Relaxed point defects in Hf4AlC2 (Cmcm)

Each is one defect in a periodic cell, named by the atoms that it adds and removes. Nearby atoms may have rearranged, and its site needn't be the most stable one. Unless it was free, the lattice is the bulk crystal's, which may come from another functional.

Si in place of one C atom (Al10C19Hf40Si), relaxed in r2SCAN:
70
Lattice="-8.4233 -5.6246 0 16.8465 0 0 0 0 11.7825" pbc="T T T"
Hf 0 -0.018 0.009
C -1.679 -1.529 0.705
C 1.679 -1.529 0.705
C 5.024 -1.522 0.69
C 11.822 -1.522 0.69
Si 8.423 -1.4 0.74
Hf 0 -2.951 1.236
Hf -3.367 -2.919 1.239
Hf 3.367 -2.919 1.239
Hf 6.616 -3.038 1.257
Hf 10.23 -3.038 1.257
Al -1.717 -4.373 2.94
Al 1.717 -4.373 2.94
Al 8.423 -4.368 2.942
Hf 1.669 -0.915 2.943
Hf 15.178 -0.915 2.943
Al -5.01 -4.423 2.98
Al 5.01 -4.423 2.98
Hf 5.089 -0.939 2.95
Hf 11.757 -0.939 2.95
Hf 8.423 -0.854 3.193
Hf 0 -2.952 4.634
Hf 6.734 -2.954 4.671
Hf 10.112 -2.954 4.671
Hf -3.371 -2.922 4.651
Hf 3.371 -2.922 4.651
C -1.686 -1.531 5.188
C 1.686 -1.531 5.188
C 5.05 -1.532 5.201
C 11.796 -1.532 5.201
C 8.423 -1.555 5.273
Hf 0 -0.017 5.891
Hf 3.376 -0.004 5.892
Hf 6.727 -0.005 5.917
Hf 10.119 -0.005 5.917
Hf 13.471 -0.004 5.892
C -3.369 -4.092 6.587
C 0 -4.088 6.597
C 3.369 -4.092 6.587
C 6.739 -4.115 6.602
C 10.108 -4.115 6.602
Hf -1.681 -2.687 7.13
Hf 1.681 -2.687 7.13
Hf 5.061 -2.7 7.141
Hf 11.785 -2.7 7.141
Hf 8.423 -2.717 7.173
Hf -6.72 -4.744 8.827
Hf -3.377 -4.692 8.821
Hf 0 -4.68 8.831
Hf 3.377 -4.692 8.821
Hf 6.72 -4.744 8.827
Al 0 -1.239 8.821
Al 3.388 -1.245 8.822
Al 6.74 -1.208 8.827
Al 10.106 -1.208 8.827
Al 13.458 -1.245 8.822
Hf 8.423 -2.807 10.445
Hf -1.683 -2.658 10.525
Hf 1.683 -2.658 10.525
Hf 5.067 -2.677 10.522
Hf 11.78 -2.677 10.522
C -3.399 -4.061 11.052
C 3.399 -4.061 11.052
C 6.727 -4.13 11.068
C 10.12 -4.13 11.068
C 0 -4.047 11.052
Hf -1.85 -5.528 11.696
Hf 1.85 -5.528 11.696
Hf 3.352 -0.004 11.769
Hf 13.495 -0.004 11.769
